Relaxed structures from a DFT study of these cases:
- a Ge dangling bond (backed by two Ge and one O) with added H near the interface of HfO2 on Ge(001)
- a Ge dangling bond (backed by two Ge and one O) near the interface of HfO2 on Ge(001)

They can include metastable forms and reference structures, such as a clean host or a free molecule. Learned potentials proposed many of the starting structures, and made any amorphous part.

A periodic cell (Ge88H5Hf37O86, net moment 1 μB), relaxed in HSE06:
216
Lattice="11.3521 0 0 0 11.3521 0 -0.0988 -0.4446 27.7928" pbc="T T T"
Ge 0.317 2.437 0.479
Ge 8.097 5.521 0.548
Ge 5.817 7.965 0.501
Ge 11.049 8.766 0.461
Ge 2.624 0.046 0.615
Ge 3.247 5.01 0.635
Ge 5.066 3.246 0.664
Ge 8.739 11.284 0.693
Ge 9.777 7.017 1.691
Ge 7.047 9.777 1.73
Ge 4.168 1.377 1.934
Ge 1.419 4.087 1.936
Ge 4.15 6.914 1.92
Ge 1.264 9.896 1.975
Ge 10.033 1.404 2.06
Ge 6.882 4.099 2.06
Ge 11.254 5.602 3.157
Ge 5.636 11.227 3.194
Ge 2.739 8.415 3.269
Ge 8.45 8.409 3.261
Ge 2.743 2.679 3.438
Ge 8.455 2.751 3.364
Ge 5.594 5.642 3.435
Ge 11.3 11.263 3.488
Ge 7.041 1.252 4.696
Ge 9.88 4.228 4.713
Ge 1.324 6.973 4.661
Ge 4.217 9.84 4.675
Ge 4.173 4.174 4.753
Ge 7.054 7.05 4.78
Ge 9.836 9.799 4.764
Ge 1.35 1.319 4.867
Ge 5.654 2.769 6.063
Ge 2.744 5.586 6.124
Ge 11.296 8.377 6.128
Ge 2.786 11.216 6.145
Ge 11.282 2.8 6.184
Ge 8.481 5.622 6.175
Ge 5.619 8.456 6.17
Ge 8.447 11.245 6.163
Ge 4.024 1.552 7.38
Ge 7.057 4.145 7.546
Ge 4.18 6.993 7.534
Ge 9.87 1.33 7.562
Ge 1.339 4.238 7.597
Ge 9.922 6.997 7.621
Ge 1.375 9.787 7.553
Ge 7.123 9.79 7.6
H 5.019 0.697 8.396
Ge 11.31 -0.121 8.935
Ge 5.622 5.577 8.933
Ge 2.756 2.838 8.977
Ge 8.495 2.767 8.989
Ge -0.031 5.616 9.042
Ge 2.783 8.38 8.983
Ge 8.549 8.438 9.026
Ge 5.972 10.994 9.318
Ge 1.388 1.3 10.303
Ge 7.065 6.994 10.324
Ge 9.949 4.145 10.431
Ge 4.239 4.192 10.425
Ge 4.224 9.726 10.419
Ge 7.219 1.342 10.512
Ge 1.375 7.025 10.488
Ge 9.969 9.865 10.492
Ge 2.811 -0.108 11.688
Ge 8.526 5.654 11.739
Ge 0.031 2.662 11.803
Ge 5.684 2.737 11.804
Ge 5.635 8.315 11.798
Ge 2.757 5.557 11.876
Ge 8.675 0.015 11.955
Ge 0.027 8.467 11.985
Ge 7.067 9.903 13.041
Ge 4.153 1.327 13.094
Ge 7.265 4.088 13.119
Ge 1.329 4.12 13.272
Ge 4.199 6.938 13.277
Ge 9.9 6.999 13.33
Ge 1.512 9.965 13.333
Ge 10.12 1.353 13.488
Ge 5.908 5.631 14.341
Ge 5.535 -0.156 14.39
Ge 10.819 5.084 14.504
Ge 8.199 8.365 14.517
Ge 2.706 2.574 14.604
Ge 9.107 3.304 14.574
Ge 3.216 8.754 14.604
O 6.803 7.203 14.71
Ge 0.417 0.168 14.956
O 4.443 10.004 15.208
H 6.32 0.574 15.489
O 1.645 1.404 15.575
O 3.916 3.133 15.676
H 11.272 5.322 15.934
O 5.914 5.248 16.066
O 3.101 5.647 16.173
O 2.664 8.44 16.205
O 8.03 8.826 16.218
O 8.662 3.075 16.257
O 11.072 10.778 16.361
O 8.526 5.972 16.696
Hf 6.687 7.156 16.878
O 0.186 7.771 16.898
Hf 4.133 4.383 17.308
O 5.011 8.019 17.256
O 4.373 0.691 17.416
Hf 1.98 6.793 17.352
O 2.244 10.624 17.409
O 8.247 0.546 17.546
O 5.87 3.047 17.478
Hf 7.57 4.23 17.518
Hf 4.201 9.822 17.491
O 2.384 3.236 17.845
O 6.198 10.381 17.796
Hf 2.468 1.198 17.902
O 0.371 5.585 17.925
Hf 0.527 9.554 17.886
Hf 6.29 1.148 18.018
Hf 9.964 6.797 18.096
Hf 8.249 9.902 18.127
O 6.015 5.632 18.397
O 9.966 8.843 18.375
O 0.474 1.275 18.638
O 7.707 7.777 18.554
Hf 9.734 1.562 18.667
O 2.996 5.562 18.728
O 2.005 8.237 18.815
O 10.473 3.527 18.923
O 8.007 2.721 18.999
O 8.491 5.277 19.017
Hf 1.029 4.085 19.116
O 9.738 -0.3 19.412
O 4.058 9.864 19.542
O 0.914 10.252 19.815
O 5.751 0.887 19.906
O 2.858 1.065 19.882
O 4.289 3.652 19.918
Hf 6.916 6.501 19.954
O 10.34 6.684 20.046
O 7.548 10.114 20.051
Hf 9.119 3.987 20.491
O 5.966 8.149 20.592
Hf 0.847 0.791 20.709
Hf 3.46 5.38 20.724
Hf 2.43 9.083 20.674
Hf 5.657 10.232 20.745
O 9.991 1.853 20.785
O 1.192 2.817 20.786
O 1.374 5.317 20.766
Hf 4.435 2.034 20.975
Hf 9.156 10.348 21.226
O 3.349 7.308 21.267
O 7.931 5.476 21.361
O 5.411 5.754 21.451
O 10.513 4.524 21.833
Hf 10.857 6.731 21.926
O 0.83 8.345 22.02
O 9.355 8.512 21.974
O 1.929 10.854 22.036
O 8.077 3.106 22.108
O 4.089 9.528 22.068
O 10.803 -0.185 22.185
O 5.335 0.319 22.34
Hf 5.073 7.706 22.39
O 8.184 0.239 22.463
O 3.17 1.76 22.523
Hf 1.029 3.981 22.482
O 3.063 4.407 22.485
O 5.346 3.128 22.597
Hf 6.748 4.554 22.739
Hf 9.523 1.85 22.822
O 6.694 9.284 22.769
O 0.217 2.138 23.271
Hf 3.527 -0.111 23.358
O 0.799 5.848 23.418
O 6.693 6.74 23.394
Hf 0.565 9.839 23.361
O 9.51 6.463 23.485
Hf 8.287 8.157 23.756
Hf 6.652 -0.236 23.924
Hf 3.781 3.24 23.979
O 4.521 7.493 24.337
O 2.365 9.778 24.283
O 10.299 9.053 24.409
O 9.423 3.366 24.457
O 1.765 3.699 24.57
O 9.346 0.916 24.675
O 7.253 4.638 24.695
O 4.892 10.454 24.708
O 2.954 1.396 24.923
O 6.773 1.56 24.929
O 4.725 4.75 24.889
O 0.284 -0.147 25.03
O 7.95 9.881 24.962
Hf 0.983 1.769 25.13
Hf 9.234 5.356 25.12
Hf 5.971 6.289 25.309
Hf 1.399 5.719 25.38
O 8.033 7.008 25.536
Hf 3.573 8.827 25.602
Hf 9.756 10.561 25.617
Hf 8.342 2.299 25.793
O 2.124 7.491 25.801
O 10.948 5.673 26.079
O 11.035 2.365 26.639
O 5.182 7.826 26.662
O 2.475 4.844 26.877
H 0.272 7.937 26.947
O 8.522 0.511 27.035
O 8.539 4.104 26.967
H 5.457 2.401 27.054
O 3.296 9.943 27.251
O 1.454 0.832 27.624
O 6.62 6.048 27.643
O 9.856 9.712 27.613

A periodic cell (Ge88H5Hf37O86, net moment 1 μB), relaxed in HSE06:
216
Lattice="11.3521 0 0 0 11.3521 0 -0.0988 -0.4446 27.7928" pbc="T T T"
Ge 11.072 8.822 0.422
Ge 0.405 2.475 0.49
Ge 8.181 5.521 0.527
Ge 5.886 7.955 0.484
Ge 2.693 0.053 0.585
Ge 8.772 0.006 0.653
Ge 5.127 3.273 0.663
Ge 3.319 5.04 0.678
Ge 9.836 7.042 1.672
Ge 7.112 9.794 1.675
Ge 4.214 1.4 1.912
Ge 1.317 9.91 1.945
Ge 1.494 4.103 1.975
Ge 4.231 6.925 1.957
Ge 10.092 1.433 2.067
Ge 6.95 4.103 2.066
Ge 5.658 11.2 3.115
Ge 11.29 5.61 3.157
Ge 8.5 8.435 3.24
Ge 2.77 8.418 3.264
Ge 8.476 2.721 3.408
Ge 2.817 2.689 3.465
Ge 5.666 5.631 3.465
Ge 0.035 11.285 3.484
Ge 9.914 4.23 4.724
Ge 1.36 6.978 4.67
Ge 9.918 9.809 4.742
Ge 4.247 9.857 4.656
Ge 6.913 1.103 4.846
Ge 4.224 4.186 4.803
Ge 7.111 7.076 4.776
Ge 1.429 1.33 4.905
H 5.922 0.172 5.82
Ge 2.788 5.614 6.141
Ge -0.006 8.398 6.133
Ge 2.895 -0.1 6.206
Ge -0.016 2.817 6.191
Ge 5.667 2.799 6.18
Ge 8.534 5.657 6.175
Ge 5.668 8.486 6.152
Ge 8.563 11.225 6.188
Ge 4.219 7.038 7.543
Ge 4.296 1.358 7.614
Ge 9.923 1.363 7.586
Ge 1.422 4.215 7.61
Ge 7.114 4.205 7.569
Ge 9.95 7.035 7.624
Ge 1.419 9.814 7.556
Ge 7.115 9.862 7.6
Ge -0.006 -0.105 8.959
Ge 5.709 -0.077 9.013
Ge 2.846 2.775 9.002
Ge 8.515 2.792 9.004
Ge 0.009 5.611 9.029
Ge 5.636 5.602 8.952
Ge 2.801 8.41 9.005
Ge 8.532 8.468 9.03
Ge 1.408 1.322 10.346
Ge 7.072 7.018 10.341
Ge 7.119 1.359 10.42
Ge 4.237 4.216 10.444
Ge 9.975 4.172 10.434
Ge 4.24 9.84 10.371
Ge 1.375 7.036 10.484
Ge 9.96 9.881 10.488
Ge 8.54 5.673 11.74
Ge 2.811 -0.084 11.75
Ge 0.033 2.679 11.822
Ge 5.68 2.762 11.813
Ge 5.633 8.389 11.759
Ge 8.587 0.029 11.88
Ge 2.748 5.576 11.887
Ge 0.008 8.467 11.974
Ge 7.286 4.093 13.103
Ge 7.057 9.913 13.066
Ge 4.163 1.371 13.165
Ge 4.204 6.981 13.24
Ge 1.327 4.138 13.308
Ge 9.898 7.004 13.347
Ge 1.488 9.926 13.337
Ge 10.048 1.343 13.422
Ge 5.918 5.641 14.289
Ge 5.506 -0.178 14.429
Ge 10.804 5.088 14.532
Ge 8.194 8.364 14.54
Ge 9.101 3.292 14.581
Ge 3.186 8.731 14.633
Ge 2.616 2.537 14.683
O 6.781 7.217 14.685
Ge 0.271 0.076 14.904
O 4.368 10.013 15.213
O 1.477 1.335 15.512
H 6.321 0.474 15.56
O 5.872 5.19 15.994
H 11.251 5.336 15.96
O 3.515 2.844 16.123
O 2.587 8.447 16.228
O 7.994 8.809 16.243
O 8.648 3.02 16.266
O 10.895 10.767 16.324
O 2.998 5.626 16.367
O 8.461 5.935 16.669
Hf 6.574 7.108 16.841
O 0.009 7.889 17.008
O 4.969 8.088 17.148
O 4.312 0.541 17.338
Hf 1.813 6.891 17.426
O 8.072 0.489 17.503
O 5.755 3.023 17.506
Hf 7.463 4.175 17.455
Hf 4.014 9.813 17.547
O 2.07 10.641 17.529
Hf 3.954 4.385 17.556
Hf 2.404 1.298 17.722
O 0.24 5.625 17.913
Hf 6.196 1.102 17.97
Hf 0.236 9.691 18.038
O 2.18 3.319 18.112
Hf 9.814 6.697 18.175
Hf 8.156 9.809 18.158
O 6.089 10.286 18.203
O 5.813 5.624 18.342
Hf 9.712 1.534 18.535
O 7.572 7.707 18.518
O 0.474 1.202 18.575
O 9.836 8.604 18.79
O 2.774 5.661 18.898
O 1.838 8.312 18.893
O 9.841 10.879 18.867
O 8.01 2.707 18.96
O 10.43 3.464 18.969
O 8.291 5.249 18.958
Hf 0.878 4.258 19.29
O 3.935 9.865 19.559
O 2.863 1.118 19.754
O 5.726 0.971 19.862
O 4.226 3.758 19.87
Hf 6.753 6.436 19.919
O 0.599 10.215 20.046
O 7.727 10.181 20.132
O 10.213 6.123 20.172
Hf 9.04 4.031 20.459
O 5.95 8.161 20.516
O 10.046 1.367 20.611
Hf 5.719 10.238 20.561
Hf 0.978 0.847 20.659
Hf 2.403 9.097 20.741
O 1.23 2.869 20.825
Hf 4.409 2.087 20.9
Hf 3.381 5.431 20.85
O 1.225 5.436 21.009
Hf 9.542 10.415 20.982
O 7.819 5.436 21.321
O 3.331 7.355 21.334
O 5.346 5.782 21.463
O 10.433 3.917 21.912
Hf 10.965 6.748 21.929
O 9.532 8.587 21.905
O 8.046 3.025 22.042
O 4.171 9.553 22.023
O 2.011 10.835 21.987
O 0.885 8.321 22.119
O 5.422 0.318 22.221
O 10.909 -0.127 22.352
O 8.363 0.153 22.373
Hf 5.152 7.763 22.396
O 3.207 1.744 22.479
O 5.327 3.144 22.503
O 3.024 4.387 22.531
Hf 0.997 3.897 22.619
Hf 9.655 1.856 22.744
O 6.745 9.216 22.734
Hf 6.757 4.5 22.757
Hf 3.643 -0.128 23.29
O 0.339 2.063 23.391
O 9.527 6.444 23.353
O 6.753 6.699 23.364
Hf 0.602 9.876 23.438
O 0.632 5.73 23.514
Hf 8.377 8.205 23.643
Hf 6.791 -0.201 23.738
Hf 3.84 3.209 23.972
O 4.596 7.493 24.325
O 2.439 9.857 24.29
O 9.526 3.404 24.425
O 10.335 9.061 24.428
O 9.326 0.98 24.625
O 4.994 10.432 24.618
O 1.855 3.699 24.663
O 7.367 4.564 24.713
O 6.75 1.603 24.763
O 4.867 4.726 24.782
O 3.091 1.406 24.915
O 7.983 9.892 24.886
O 0.305 -0.15 25.124
Hf 9.348 5.384 25.056
Hf 1.118 1.724 25.229
Hf 6.072 6.302 25.277
Hf 1.434 5.731 25.44
O 8.111 7.007 25.457
Hf 3.67 8.865 25.556
Hf 9.729 10.623 25.583
Hf 8.28 2.411 25.651
O 2.178 7.521 25.688
O 10.981 5.74 26.145
O 5.232 7.8 26.649
O 11.18 2.459 26.663
O 2.56 4.96 26.932
H 0.302 8.01 26.907
O 8.524 0.573 26.992
H 5.51 2.441 27.044
O 8.613 4.113 26.952
O 3.379 9.947 27.233
O 1.541 0.864 27.595
O 6.7 6.047 27.625
O 9.873 9.762 27.584
